Relaxed surfaces of Ag (Fm-3m)

Miller indices refer to the conventional cell with roughly a = 4.1 Å. A slab's termination, or an adsorbate's site, needn't be the most stable one. Unless it was free, the lattice is the bulk crystal's, which may come from another functional.

A (111) slab with H2O added as an adsorbate (Ag28H2O), relaxed in r2SCAN with the first 14 atoms held:
31
Lattice="-1.4514 7.5417 0 -7.257 2.5139 0 0 0 21.5103" pbc="T T F"
Ag 0 0 5.972
Ag -4.354 2.514 5.972
Ag -1.451 2.514 5.972
Ag -5.806 5.028 5.972
Ag -2.903 5.028 5.972
Ag -7.257 7.542 5.972
Ag -4.354 7.542 5.972
Ag -2.903 1.676 8.324
Ag -7.257 4.19 8.324
Ag -4.354 4.19 8.324
Ag -1.451 4.19 8.324
Ag -5.806 6.704 8.324
Ag -2.903 6.704 8.324
Ag -7.257 9.218 8.324
Ag -1.45 0.848 10.691
Ag -5.807 3.357 10.673
Ag -2.896 3.351 10.689
Ag -7.263 5.865 10.697
Ag -4.355 5.867 10.662
Ag -1.451 5.867 10.672
Ag -5.804 8.382 10.67
Ag -4.363 2.518 13.026
Ag -5.791 5.026 13.036
Ag -2.905 5.045 13.026
Ag -4.364 7.537 13.023
Ag -7.25 7.555 13.035
Ag -8.706 10.051 13.033
Ag -1.441 2.521 13.075
H -2.183 1.599 15.72
O -1.762 2.466 15.667
H -2.497 3.09 15.711

A (111) slab with NH3 added as an adsorbate (Ag28H3N), relaxed in r2SCAN with the first 14 atoms held:
32
Lattice="-1.4514 7.5417 0 -7.257 2.5139 0 0 0 21.5103" pbc="T T F"
Ag 0 0 5.972
Ag -4.354 2.514 5.972
Ag -1.451 2.514 5.972
Ag -5.806 5.028 5.972
Ag -2.903 5.028 5.972
Ag -7.257 7.542 5.972
Ag -4.354 7.542 5.972
Ag -2.903 1.676 8.324
Ag -7.257 4.19 8.324
Ag -4.354 4.19 8.324
Ag -1.451 4.19 8.324
Ag -5.806 6.704 8.324
Ag -2.903 6.704 8.324
Ag -7.257 9.218 8.324
Ag -1.441 0.832 10.701
Ag -5.815 3.348 10.702
Ag -2.902 3.353 10.655
Ag -7.257 5.862 10.668
Ag -4.349 5.868 10.668
Ag -1.449 5.878 10.702
Ag -5.808 8.384 10.669
Ag -4.33 2.506 13.025
Ag -1.453 2.539 13.025
Ag -5.793 5.044 13.028
Ag -2.92 5.014 13.025
Ag -7.248 7.526 13.029
Ag -4.37 7.545 13.028
Ag -7.255 2.515 13.095
N -0.004 0.015 15.505
H -0.775 0.576 15.846
H -6.398 2.92 15.863
H -1.557 6.617 15.867
